Relaxed structures: Fm-3m Pb(111) on R3m InSe(0001)

4 cells of Pb(111) on 3 of InSe(0001), with [1-10] along [10-10]; the film is strained by −0.7% and −0.7% in the plane and +1.1% along its normal. The learned potential PET-MAD placed the film on the substrate, for up to three pairs of terminations. DFT then relaxed up to 6 Å on each side of the interface, with the rest of the substrate held and the rest of the film rigid, and the same atoms of each slab alone.

The interface (In18Pb20Se18), relaxed in r2SCAN+rVV10:
56
Lattice="0 6.9663 0 -6.033 -3.4832 0 0 0 50.4" pbc="T T F"
Se -6.028 -3.477 6.747
Se -4.017 0.006 6.747
Se -2.006 3.489 6.747
In -6.028 -1.155 8.02
In -2.006 -1.155 8.02
In -4.017 2.328 8.02
In -2.011 -1.161 10.816
In -4.022 2.322 10.816
In 0 2.322 10.816
Se -4.022 0 12.086
Se 0 0 12.086
Se -2.011 3.483 12.086
Se -2.011 -1.161 15.191
Se -4.022 2.322 15.191
Se 0 2.322 15.191
In -4.022 -2.322 16.46
In -2.011 1.161 16.46
In 0 4.644 16.46
In -4.022 -2.322 19.248
In -2.011 1.161 19.248
In 0 4.644 19.248
Se -2.011 -1.161 20.519
Se -4.022 2.322 20.519
Se 0 2.322 20.519
Se -4.022 -2.322 23.623
Se -2.011 1.161 23.623
Se 0 4.644 23.623
In -4.022 -0.001 24.883
In 0 0 24.883
In -2.011 3.483 24.882
In -4.011 -0.008 27.675
In -6.023 3.477 27.676
In -2.009 3.478 27.675
Se -6.026 1.152 28.969
Se -2.002 1.156 28.973
Se -4.017 4.639 28.98
Pb -5.926 -1.266 32.213
Pb -2.917 0.459 32.237
Pb -5.913 2.233 32.238
Pb -2.885 3.945 32.24
Pb -4.924 0.47 34.96
Pb -1.886 2.202 34.954
Pb -4.905 3.952 34.956
Pb -1.903 5.698 34.977
Pb -3.871 -1.219 37.805
Pb -0.854 0.523 37.805
Pb -3.871 2.265 37.805
Pb -0.854 4.006 37.805
Pb -5.885 -1.219 40.753
Pb -2.869 0.522 40.753
Pb -5.885 2.264 40.753
Pb -2.869 4.006 40.753
Pb -4.873 0.521 43.538
Pb -1.856 2.262 43.538
Pb -4.873 4.004 43.538
Pb -1.856 5.745 43.538

The strained slab of Fm-3m Pb(111) alone (Pb20), relaxed in r2SCAN+rVV10:
20
Lattice="0 6.9663 0 -6.033 -3.4832 0 0 0 25.6" pbc="T T F"
Pb -5.908 -1.303 7.181
Pb -2.892 0.438 7.181
Pb -5.908 2.18 7.181
Pb -2.892 3.921 7.181
Pb -4.904 0.433 9.892
Pb -1.888 2.175 9.892
Pb -4.904 3.916 9.892
Pb -1.888 5.658 9.892
Pb -3.878 -1.283 12.794
Pb -0.862 0.458 12.794
Pb -3.878 2.2 12.794
Pb -0.862 3.942 12.794
Pb -5.893 -1.284 15.741
Pb -2.876 0.458 15.741
Pb -5.893 2.199 15.741
Pb -2.876 3.941 15.741
Pb -4.88 0.456 18.527
Pb -1.864 2.198 18.527
Pb -4.88 3.939 18.527
Pb -1.864 5.681 18.527
